Relaxed structures from a DFT study of these cases:
- the reaction Ga* + 3 F* → Ga vacancy + GaF3(g) at a top Ga atom (originally bonded to 3 F and 2 O) on fluorinated β-Ga2O3(010), with 11.6 F per nm²
- a top Ga atom (originally bonded to 3 F and 2 O) carrying 2 hfac (the surface has 2 F fewer) on fluorinated β-Ga2O3(010), with 11.6 F per nm²
- a top Ga atom (originally bonded to 3 F and 2 O) carrying 3 hfac (the surface has 3 F fewer) on fluorinated β-Ga2O3(010), with 11.6 F per nm²
- the reaction Ga(hfac)2* + F* + Hhfac(g) → Ga(hfac)3* + HF(g) at a top Ga atom (originally bonded to 3 F and 2 O) on fluorinated β-Ga2O3(010), with 11.6 F per nm²
- the reaction Ga(hfac)3* → Ga vacancy + Ga(hfac)3(g) at a top Ga atom (originally bonded to 3 F and 2 O) on fluorinated β-Ga2O3(010), with 11.6 F per nm²
- the reaction Ga* + 3 F* + 3 Hhfac(g) → Ga vacancy + Ga(hfac)3(g) + 3 HF(g) at a top Ga atom (originally bonded to 3 F and 2 O) on fluorinated β-Ga2O3(010), with 11.6 F per nm²
- the vacancy left by removing a top Ga atom (originally bonded to 3 F and 2 O) and 3 F on fluorinated β-Ga2O3(010), with 11.6 F per nm²

They can include metastable forms and reference structures, such as a clean host or a free molecule. Learned potentials proposed many of the starting structures, and made any amorphous part.

A slab (C15F47Ga48H3O62), relaxed in r2SCAN+rVV10 with the first 48 atoms held:
175
Lattice="11.595 0 0 -2.9132 11.8541 0 0 0 30" pbc="T T F"
F 0.421 1.846 6.002
F 6.207 1.847 6.006
F 2.45 10.017 6.001
F 8.243 10.016 6
F 1.438 5.93 6.186
F 7.235 5.929 6.186
F 4.337 5.929 6.371
F 10.134 5.93 6.371
Ga 0.072 5.023 7.224
Ga 5.868 5.022 7.224
Ga 2.802 6.839 7.224
Ga 8.6 6.838 7.224
F 1.545 0.019 7.572
F 7.342 0.02 7.572
Ga 1.18 1.976 7.566
Ga 6.975 1.976 7.567
O 1.456 3.825 7.609
F 4.438 3.794 7.647
O 7.253 3.825 7.608
F 10.237 3.793 7.646
O 1.418 8.035 7.608
O 7.216 8.034 7.609
F -1.565 8.067 7.646
F 4.232 8.066 7.645
Ga 1.692 9.885 7.566
Ga 7.489 9.884 7.566
F 1.327 11.842 7.574
F 7.126 11.844 7.573
O 0.003 5.939 8.832
O 2.871 5.923 8.832
O 5.801 5.938 8.832
O 8.669 5.922 8.832
O 2.711 2.022 8.922
O 8.508 2.022 8.923
Ga 2.882 4.02 8.894
Ga 8.68 4.019 8.893
Ga -0.009 7.841 8.893
Ga 5.79 7.84 8.894
O 0.161 9.838 8.921
O 5.959 9.839 8.92
Ga 4.268 1.071 9.055
Ga 10.066 1.071 9.054
O 0.104 1.823 9.086
O 5.9 1.823 9.087
O 2.77 10.037 9.085
O 8.567 10.038 9.085
Ga -1.396 10.79 9.053
Ga 4.402 10.79 9.053
Ga 5.752 4.841 10.32
Ga -0.038 4.852 10.317
Ga 2.901 7.016 10.325
Ga 8.707 7.013 10.31
O 4.137 3.972 10.386
O 9.958 3.968 10.375
O -1.294 7.907 10.365
O 4.519 7.877 10.382
O 1.532 3.845 10.476
O 7.336 3.858 10.457
O 1.332 8.028 10.478
O 7.13 7.997 10.46
Ga 7.332 9.997 10.542
O 10.055 0.049 10.575
O 4.271 0.079 10.603
Ga 1.346 1.85 10.565
Ga 7.121 1.863 10.569
Ga 1.538 10.031 10.582
O -1.389 11.797 10.603
O 4.41 11.801 10.576
O 0.085 5.918 11.834
O 8.639 5.996 11.848
Ga 2.963 4.072 11.903
Ga 8.771 4.072 11.886
O 5.825 5.819 11.893
O 2.827 6.016 11.89
Ga 5.71 7.74 11.884
Ga -0.133 7.82 11.874
O 8.579 2.085 11.98
O 0.06 9.767 12.011
O 5.895 9.754 11.969
O 8.53 9.894 12.038
Ga 10.13 1.072 12.111
O 0.154 1.931 12.074
O 5.961 1.998 12.068
O 2.763 2.067 12.056
O 2.71 9.857 12.102
Ga 4.301 10.746 12.078
Ga 4.377 1.059 12.231
Ga -1.479 10.821 12.181
O 10.038 4.147 13.348
O 4.173 4.046 13.412
Ga 5.839 4.726 13.391
Ga 0.061 4.902 13.357
Ga 8.67 6.965 13.395
Ga 2.854 7.074 13.384
O -1.276 7.698 13.435
O 4.487 7.814 13.395
Ga 1.405 1.881 13.545
O 1.609 3.953 13.461
O 7.479 3.954 13.491
O 7.094 7.886 13.461
Ga 7.26 9.926 13.477
Ga 7.211 1.893 13.584
O 1.345 8.055 13.633
Ga 1.372 10.089 13.599
O 4.402 11.817 13.57
O 7.166 11.831 13.594
O 4.257 0.02 13.655
O -1.542 11.831 13.743
F 8.748 9.613 14.684
F 5.934 2.134 14.816
F -0.15 2.152 14.777
F 5.939 5.896 14.834
Ga 5.657 7.83 14.846
O 8.689 2.14 14.852
Ga 3.025 4.024 14.889
Ga 8.967 3.975 14.864
F 0.217 5.937 14.855
F 8.619 5.948 14.928
F 2.925 5.978 14.899
Ga -0.127 7.914 14.902
O 5.984 9.664 14.879
O -0.011 9.781 14.955
O 2.469 2.248 15.135
F 3.026 9.932 15.111
Ga 4.608 10.823 15.076
Ga 9.994 0.929 15.182
Ga -1.518 10.814 15.342
O 4.573 3.986 16.111
F 8.394 11.829 16.066
F 5.574 11.852 16.25
F 9.878 4.166 16.362
F 4.963 7.647 16.458
F -0.448 7.614 16.618
O 1.987 4.252 16.727
O 2.346 0.142 16.752
Ga 1.874 2.08 16.816
F 7.047 4.094 16.793
O -2.028 9.811 17.046
F 4.666 1.322 17.115
C 4.767 4.657 17.142
O 0.077 2.134 17.447
F 2.636 11.226 17.432
C 0.282 11.366 17.543
C 2.453 5.07 17.621
C 6.214 4.648 17.677
C 4.549 0.192 17.802
F 9.119 1.993 17.904
C 3.773 5.32 17.881
C -1.211 9.516 17.924
F 6.645 5.868 17.978
C 0.046 10.163 18.121
F 0.19 5.464 18.212
F 1.594 7.128 18.34
C 1.432 5.808 18.493
F 9.062 7.617 18.484
O 2.632 2.238 18.553
C -0.255 2.421 18.631
H 4.053 6.002 18.671
F 6.247 3.901 18.795
H 0.79 9.716 18.764
C 9.824 2.499 18.904
C -1.711 8.518 18.985
F 4.726 0.45 19.106
F 9.458 3.76 19.124
C 1.962 2.52 19.603
F -0.706 7.903 19.616
C 0.593 2.643 19.716
F 1.66 5.537 19.805
F 9.21 9.242 19.909
F 9.546 1.79 20.014
F 3.965 3.315 20.569
H 0.163 2.897 20.672
C 2.838 2.668 20.855
F 3.153 1.447 21.314
F 2.201 3.325 21.827

A slab (C15F47Ga48H3O62), relaxed in r2SCAN+rVV10 with the first 48 atoms held:
175
Lattice="11.595 0 0 -2.9132 11.8541 0 0 0 30" pbc="T T F"
F 0.421 1.846 6.002
F 6.207 1.847 6.006
F 2.45 10.017 6.001
F 8.243 10.016 6
F 1.438 5.93 6.186
F 7.235 5.929 6.186
F 4.337 5.929 6.371
F 10.134 5.93 6.371
Ga 0.072 5.023 7.224
Ga 5.868 5.022 7.224
Ga 2.802 6.839 7.224
Ga 8.6 6.838 7.224
F 1.545 0.019 7.572
F 7.342 0.02 7.572
Ga 1.18 1.976 7.566
Ga 6.975 1.976 7.567
O 1.456 3.825 7.609
F 4.438 3.794 7.647
O 7.253 3.825 7.608
F 10.237 3.793 7.646
O 1.418 8.035 7.608
O 7.216 8.034 7.609
F -1.565 8.067 7.646
F 4.232 8.066 7.645
Ga 1.692 9.885 7.566
Ga 7.489 9.884 7.566
F 1.327 11.842 7.574
F 7.126 11.844 7.573
O 0.003 5.939 8.832
O 2.871 5.923 8.832
O 5.801 5.938 8.832
O 8.669 5.922 8.832
O 2.711 2.022 8.922
O 8.508 2.022 8.923
Ga 2.882 4.02 8.894
Ga 8.68 4.019 8.893
Ga -0.009 7.841 8.893
Ga 5.79 7.84 8.894
O 0.161 9.838 8.921
O 5.959 9.839 8.92
Ga 4.268 1.071 9.055
Ga 10.066 1.071 9.054
O 0.104 1.823 9.086
O 5.9 1.823 9.087
O 2.77 10.037 9.085
O 8.567 10.038 9.085
Ga -1.396 10.79 9.053
Ga 4.402 10.79 9.053
Ga -0.048 4.858 10.334
Ga 5.75 4.851 10.326
Ga 2.911 7.017 10.316
Ga 8.713 7.001 10.324
O 4.14 3.979 10.399
O 9.942 3.972 10.4
O -1.281 7.883 10.38
O 4.521 7.892 10.381
O 1.531 3.859 10.484
O 7.326 3.857 10.465
O 1.33 8.002 10.459
O 7.141 8.005 10.474
O 4.267 0.068 10.592
O 10.066 0.059 10.584
Ga 1.333 1.881 10.576
Ga 7.12 1.866 10.565
Ga 1.53 10.016 10.557
Ga 7.333 10.001 10.556
O -1.387 11.825 10.567
O 4.418 11.809 10.567
Ga 2.969 4.084 11.93
Ga 8.74 4.064 11.917
O 0.015 5.853 11.901
O 5.821 5.861 11.879
O 2.803 6.008 11.866
O 8.613 5.989 11.874
Ga -0.087 7.787 11.892
Ga 5.705 7.778 11.893
O 2.788 2.095 12.033
O 8.569 2.079 11.983
O 0.088 9.772 11.961
O 2.743 9.828 12.042
O 5.905 9.77 11.983
Ga 10.158 1.102 12.107
O 0.175 1.965 12.105
O 5.944 1.961 12.071
O 8.52 9.926 12.072
Ga -1.461 10.791 12.08
Ga 4.316 10.756 12.069
Ga 4.355 1.031 12.212
Ga -0.059 4.806 13.416
Ga 5.728 4.825 13.403
Ga 8.672 7.017 13.384
Ga 2.853 7.051 13.368
O -1.326 7.846 13.38
O 4.505 7.768 13.421
Ga 7.178 1.849 13.55
O 1.519 3.891 13.548
O 7.302 3.903 13.47
O 9.887 4.095 13.487
O 4.068 4.168 13.501
O 1.287 7.977 13.499
O 7.122 7.97 13.516
Ga 1.478 10.031 13.534
Ga 7.27 9.995 13.543
O 1.464 0.002 13.597
O 10.112 0.041 13.619
Ga 1.532 1.897 13.587
O 1.37 11.833 13.639
O 4.364 11.802 13.571
F 5.674 2.042 14.784
F 5.979 5.929 14.85
F 0.073 5.976 14.842
F 2.985 9.719 14.849
F 0.03 1.974 14.889
O 8.564 2.127 14.853
Ga 8.588 4.018 14.931
F 2.732 6.002 14.877
F 8.71 6.007 14.904
Ga -0.183 7.898 14.863
Ga 5.69 7.88 14.877
O 0.177 9.735 14.935
O 5.946 9.751 14.894
F 8.784 9.859 14.85
O 2.868 2.166 15.04
Ga 2.829 4.064 15.028
Ga -1.22 10.845 15.076
Ga 4.472 10.793 15.115
Ga 9.986 1.063 15.154
Ga 4.327 1.776 16.128
F 10.454 3.986 16.135
O 4.239 4.13 16.368
F 7.424 0.022 16.457
O 1.479 4.124 16.456
F 7.801 4.214 16.498
F 5.114 7.687 16.515
F -0.915 7.838 16.462
F 10.28 0.32 16.683
O -1.463 11.588 16.722
O 1.464 11.739 16.655
O 5.865 2.069 17.282
F 2.885 6.444 17.294
C 0.803 3.583 17.369
C -0.624 4.144 17.427
C 4.513 4.656 17.514
F 3.255 9.71 17.482
F -0.645 5.432 17.692
F 8.4 9.703 17.744
C 1.279 11.019 17.669
C -1.189 10.922 17.79
O 3.365 2.02 17.881
C 6.148 2.96 18.109
C 3.632 5.759 18.142
F 10.156 3.504 18.239
C 5.508 4.187 18.33
C 0.066 10.637 18.268
C 1.126 2.692 18.38
C 2.553 10.447 18.353
F 8.131 1.744 18.596
C 2.382 2.141 18.634
C -2.427 10.423 18.559
F 3.308 11.434 18.812
F 4.355 6.603 18.872
F 2.781 5.126 18.995
F 8.464 11.459 19.017
H 0.365 2.516 19.127
C 7.24 2.567 19.12
H 5.778 4.755 19.206
H 0.125 10.037 19.161
F 2.25 9.646 19.384
F 7.867 3.645 19.609
F -2.083 9.659 19.603
C 2.642 1.692 20.096
F 3.789 1.022 20.202
F 6.643 1.948 20.16
F 1.655 0.913 20.562
F 2.72 2.774 20.883

A slab (C15F47Ga48H3O62), relaxed in r2SCAN+rVV10 with the first 48 atoms held:
175
Lattice="11.595 0 0 -2.9132 11.8541 0 0 0 30" pbc="T T F"
F 0.421 1.846 6.002
F 6.207 1.847 6.006
F 2.45 10.017 6.001
F 8.243 10.016 6
F 1.438 5.93 6.186
F 7.235 5.929 6.186
F 4.337 5.929 6.371
F 10.134 5.93 6.371
Ga 0.072 5.023 7.224
Ga 5.868 5.022 7.224
Ga 2.802 6.839 7.224
Ga 8.6 6.838 7.224
F 1.545 0.019 7.572
F 7.342 0.02 7.572
Ga 1.18 1.976 7.566
Ga 6.975 1.976 7.567
O 1.456 3.825 7.609
F 4.438 3.794 7.647
O 7.253 3.825 7.608
F 10.237 3.793 7.646
O 1.418 8.035 7.608
O 7.216 8.034 7.609
F -1.565 8.067 7.646
F 4.232 8.066 7.645
Ga 1.692 9.885 7.566
Ga 7.489 9.884 7.566
F 1.327 11.842 7.574
F 7.126 11.844 7.573
O 0.003 5.939 8.832
O 2.871 5.923 8.832
O 5.801 5.938 8.832
O 8.669 5.922 8.832
O 2.711 2.022 8.922
O 8.508 2.022 8.923
Ga 2.882 4.02 8.894
Ga 8.68 4.019 8.893
Ga -0.009 7.841 8.893
Ga 5.79 7.84 8.894
O 0.161 9.838 8.921
O 5.959 9.839 8.92
Ga 4.268 1.071 9.055
Ga 10.066 1.071 9.054
O 0.104 1.823 9.086
O 5.9 1.823 9.087
O 2.77 10.037 9.085
O 8.567 10.038 9.085
Ga -1.396 10.79 9.053
Ga 4.402 10.79 9.053
Ga -0.039 4.847 10.311
Ga 5.755 4.846 10.322
Ga 2.902 7.022 10.318
Ga 8.707 7.02 10.306
O 4.142 3.971 10.383
O 9.958 3.964 10.376
O -1.295 7.914 10.363
O 4.521 7.878 10.383
O 1.531 3.845 10.47
O 7.334 3.857 10.452
O 1.332 8.031 10.477
O 7.129 8 10.462
Ga 7.331 10.001 10.547
O 4.27 0.077 10.604
O 10.053 0.051 10.576
Ga 1.345 1.845 10.571
Ga 7.121 1.858 10.569
Ga 1.542 10.032 10.584
O -1.386 11.792 10.606
O 4.404 11.796 10.583
O 0.081 5.923 11.82
O 8.637 5.999 11.838
Ga 2.959 4.072 11.882
Ga 8.759 4.075 11.879
O 5.816 5.816 11.897
O 2.824 6.019 11.88
Ga 5.714 7.743 11.889
Ga -0.138 7.824 11.874
O 8.575 2.083 11.98
O 0.058 9.766 12.019
O 5.899 9.759 11.974
O 8.533 9.895 12.044
Ga 10.13 1.073 12.114
O 0.161 1.915 12.078
O 5.954 1.998 12.063
O 2.762 2.075 12.054
O 2.714 9.844 12.105
Ga 4.302 10.747 12.093
Ga 4.367 1.059 12.235
Ga -1.479 10.824 12.188
Ga 0.022 4.93 13.346
O 1.558 3.956 13.425
O 4.146 4.068 13.43
O 10.013 4.165 13.357
Ga 5.826 4.712 13.395
Ga 8.662 6.947 13.398
Ga 2.86 7.106 13.353
O -1.272 7.655 13.44
O 4.493 7.833 13.397
O 7.482 3.973 13.461
O 7.095 7.876 13.472
Ga 7.274 9.929 13.492
Ga 1.402 1.872 13.578
Ga 7.196 1.896 13.578
O 1.332 8.044 13.634
Ga 1.372 10.079 13.603
O 4.371 11.824 13.593
O 7.159 11.836 13.598
O 4.281 0.012 13.657
O -1.515 11.832 13.755
F -0.185 2.19 14.725
F 8.776 9.63 14.687
F 5.901 2.338 14.756
Ga 2.895 4.066 14.795
F 5.842 5.868 14.834
F 2.938 5.977 14.847
O 8.662 2.133 14.851
Ga 8.921 3.969 14.855
F 0.252 5.906 14.881
F 8.585 5.934 14.938
Ga 5.664 7.822 14.857
Ga -0.145 7.903 14.913
O 5.991 9.666 14.87
O -0.008 9.763 14.961
O 2.57 2.266 15.078
F 3.045 9.891 15.106
Ga 4.617 10.817 15.091
Ga 10.003 0.942 15.187
Ga -1.49 10.849 15.368
F 11.357 0.027 16.042
F 8.505 0 16.255
F 9.794 4.129 16.391
F 5.056 7.688 16.496
F 5.443 0.202 16.613
F 6.698 4.257 16.633
F -0.645 7.548 16.579
O 2.732 0.062 16.755
O 2.493 4.246 16.753
Ga 2.657 2.037 16.903
F 2.13 7.244 16.945
O 4.516 2.661 17.028
O -2.028 9.944 17.063
O 0.728 2.232 17.268
C 1.726 4.945 17.536
C 0.545 11.091 17.486
C 2.027 11.438 17.685
F 7.272 2.495 17.757
C 6.534 3.608 17.791
F 9.82 1.765 17.877
C 0.152 3.136 17.908
C 2.254 6.337 17.92
C -1.239 9.514 17.914
F 2.757 10.344 17.916
C 5.072 3.194 18.024
C 0.586 4.463 18.12
C 0.101 9.952 18.077
F 3.547 6.226 18.232
F 8.774 7.813 18.406
C 10.501 2.626 18.647
F 5.106 0.4 18.747
H 0.781 9.356 18.667
F 6.987 4.394 18.77
H -0.005 5.109 18.751
O 2.654 1.959 18.864
C -1.842 8.528 18.931
F 1.609 6.814 18.994
F 9.688 3.587 19.064
C 4.552 3.316 19.311
F -0.918 7.705 19.438
C 3.392 2.638 19.641
F 10.927 1.945 19.727
F 9.253 9.257 19.949
H 5.108 3.837 20.072
C 2.905 2.613 21.095
F 1.657 3.096 21.163
F 2.894 1.356 21.549
F 3.679 3.346 21.901

A slab (C15F47Ga48H3O62), relaxed in r2SCAN+rVV10 with the first 48 atoms held:
175
Lattice="11.595 0 0 -2.9132 11.8541 0 0 0 30" pbc="T T F"
F 0.421 1.846 6.002
F 6.207 1.847 6.006
F 2.45 10.017 6.001
F 8.243 10.016 6
F 1.438 5.93 6.186
F 7.235 5.929 6.186
F 4.337 5.929 6.371
F 10.134 5.93 6.371
Ga 0.072 5.023 7.224
Ga 5.868 5.022 7.224
Ga 2.802 6.839 7.224
Ga 8.6 6.838 7.224
F 1.545 0.019 7.572
F 7.342 0.02 7.572
Ga 1.18 1.976 7.566
Ga 6.975 1.976 7.567
O 1.456 3.825 7.609
F 4.438 3.794 7.647
O 7.253 3.825 7.608
F 10.237 3.793 7.646
O 1.418 8.035 7.608
O 7.216 8.034 7.609
F -1.565 8.067 7.646
F 4.232 8.066 7.645
Ga 1.692 9.885 7.566
Ga 7.489 9.884 7.566
F 1.327 11.842 7.574
F 7.126 11.844 7.573
O 0.003 5.939 8.832
O 2.871 5.923 8.832
O 5.801 5.938 8.832
O 8.669 5.922 8.832
O 2.711 2.022 8.922
O 8.508 2.022 8.923
Ga 2.882 4.02 8.894
Ga 8.68 4.019 8.893
Ga -0.009 7.841 8.893
Ga 5.79 7.84 8.894
O 0.161 9.838 8.921
O 5.959 9.839 8.92
Ga 4.268 1.071 9.055
Ga 10.066 1.071 9.054
O 0.104 1.823 9.086
O 5.9 1.823 9.087
O 2.77 10.037 9.085
O 8.567 10.038 9.085
Ga -1.396 10.79 9.053
Ga 4.402 10.79 9.053
Ga -0.041 4.849 10.311
Ga 5.756 4.851 10.334
Ga 2.9 7.024 10.314
Ga 8.714 7.032 10.296
O 7.336 3.855 10.446
O 4.142 3.971 10.383
O 9.962 3.957 10.366
O -1.292 7.932 10.357
O 4.526 7.867 10.389
O 1.527 3.841 10.472
O 1.336 8.038 10.472
O 7.128 8.001 10.47
O 10.052 0.044 10.577
O 4.273 0.084 10.606
Ga 1.341 1.844 10.573
Ga 7.122 1.863 10.567
Ga 1.541 10.037 10.579
Ga 7.329 9.996 10.556
O -1.388 11.792 10.604
O 4.402 11.8 10.584
O 0.076 5.935 11.81
O 8.651 6.008 11.82
Ga 2.954 4.074 11.877
Ga 8.768 4.083 11.865
O 5.819 5.788 11.927
O 2.809 6.017 11.87
Ga 5.711 7.717 11.899
Ga -0.129 7.836 11.869
O 8.577 2.07 11.979
O 0.064 9.784 12.007
O 5.891 9.754 11.992
Ga 10.127 1.055 12.123
O 0.16 1.891 12.081
O 5.956 2.015 12.074
O 2.758 2.076 12.061
O 2.718 9.857 12.1
O 8.523 9.895 12.067
Ga 4.305 10.761 12.1
Ga 4.365 1.068 12.231
Ga -1.483 10.821 12.182
O 10.042 4.134 13.315
Ga 0.02 4.948 13.341
Ga 2.842 7.096 13.347
O 1.538 3.953 13.418
O 7.538 4.003 13.425
O 4.111 4.1 13.432
Ga 5.834 4.636 13.426
Ga 8.656 6.947 13.381
O -1.294 7.695 13.412
O 4.485 7.797 13.4
O 7.082 7.864 13.487
Ga 7.258 9.911 13.517
Ga 1.385 1.87 13.586
Ga 7.228 1.927 13.567
O 1.315 8.046 13.593
Ga 1.384 10.094 13.585
O 4.353 11.845 13.61
O 7.144 11.821 13.617
O 4.304 0.033 13.664
O -1.512 11.827 13.753
F -0.19 2.165 14.731
F 5.926 2.597 14.699
Ga 8.987 3.976 14.843
Ga 2.853 4.073 14.787
F 8.755 9.619 14.756
O 8.654 2.144 14.863
F 5.852 5.809 14.874
F 8.613 5.945 14.918
F 0.236 5.952 14.854
F 2.896 5.993 14.864
Ga 5.641 7.778 14.863
Ga -0.162 7.913 14.883
O 5.958 9.627 14.89
O 0.002 9.774 14.928
F 3.032 9.845 15.041
O 2.522 2.283 15.108
Ga 4.598 10.805 15.087
Ga 10.003 0.945 15.202
Ga -1.481 10.831 15.346
F 11.386 0.009 16.043
F 5.62 11.822 16.238
F 9.991 4.187 16.272
F 5.753 0.209 16.438
F -0.701 7.627 16.546
F 4.977 7.608 16.491
O 3.029 0.128 16.73
O 2.594 4.245 16.767
F 7.317 4.403 16.787
Ga 2.797 2.07 16.917
O 4.709 2.644 16.94
F 2.022 7.035 17.138
O -1.804 10.106 17.152
F 9.939 1.815 17.436
O 0.913 2.049 17.448
C 0.863 11.137 17.381
F 7.233 2.362 17.533
C 5.225 3.635 17.486
C 3.284 5.049 17.535
C 2.354 11.475 17.55
C 6.748 3.575 17.695
F 3.087 10.376 17.773
C 4.577 4.824 17.898
C -0.938 9.611 17.898
C 0.427 9.977 17.95
C 2.498 6.237 18.092
C 0.454 1.521 18.492
H 5.12 5.565 18.464
H 1.118 9.35 18.491
F 5.473 0.451 18.577
C 10.522 1.369 18.562
F 9.029 8.027 18.608
F 10.18 0.094 18.748
F 1.458 5.746 18.785
O 3.21 2.012 18.852
F 7.081 4.022 18.91
F 3.24 6.974 18.923
C -1.474 8.664 18.985
F -0.555 7.784 19.382
C 1.163 1.108 19.619
F 10.026 2.089 19.573
C 2.502 1.432 19.729
F -1.787 9.44 20.055
H 0.644 0.635 20.439
F 0.875 11.691 20.878
C 3.256 1.065 21.015
F 4.244 1.923 21.257
F 2.442 1.04 22.077

A molecule (C15F18GaH3O6), relaxed in r2SCAN+rVV10:
43
C15F18GaH3O6
Ga 0.125 0.112 -0.107
O -0.292 -1.326 -1.369
C -1.375 -1.973 -1.399
C -1.339 -3.151 -2.384
F -1.056 -2.707 -3.614
F -0.387 -4.017 -2.022
F -2.503 -3.809 -2.436
C -2.535 -1.728 -0.671
C -2.637 -0.63 0.178
C -3.944 -0.394 0.95
F -3.696 -0.442 2.266
F -4.878 -1.309 0.67
F -4.44 0.812 0.662
O -1.762 0.247 0.417
H -3.38 -2.385 -0.788
O 0.351 -1.247 1.291
C 0.363 -1.003 2.529
C 0.261 -2.274 3.386
F 1.248 -3.119 3.082
F -0.906 -2.884 3.135
F 0.32 -2.014 4.697
C 0.45 0.236 3.154
C 0.556 1.412 2.416
C 0.741 2.748 3.151
F 1.896 3.311 2.78
F 0.758 2.6 4.481
F -0.253 3.583 2.837
O 0.531 1.542 1.161
H 0.466 0.285 4.23
O 2.005 -0.064 -0.58
C 2.576 0.526 -1.539
C 4.06 0.15 -1.67
F 4.708 0.462 -0.542
F 4.181 -1.165 -1.874
F 4.659 0.787 -2.684
C 2.021 1.435 -2.435
C 0.69 1.825 -2.338
C 0.126 2.835 -3.349
F -0.895 2.285 -4.017
F -0.325 3.918 -2.71
F 1.043 3.229 -4.242
O -0.169 1.45 -1.493
H 2.638 1.852 -3.213
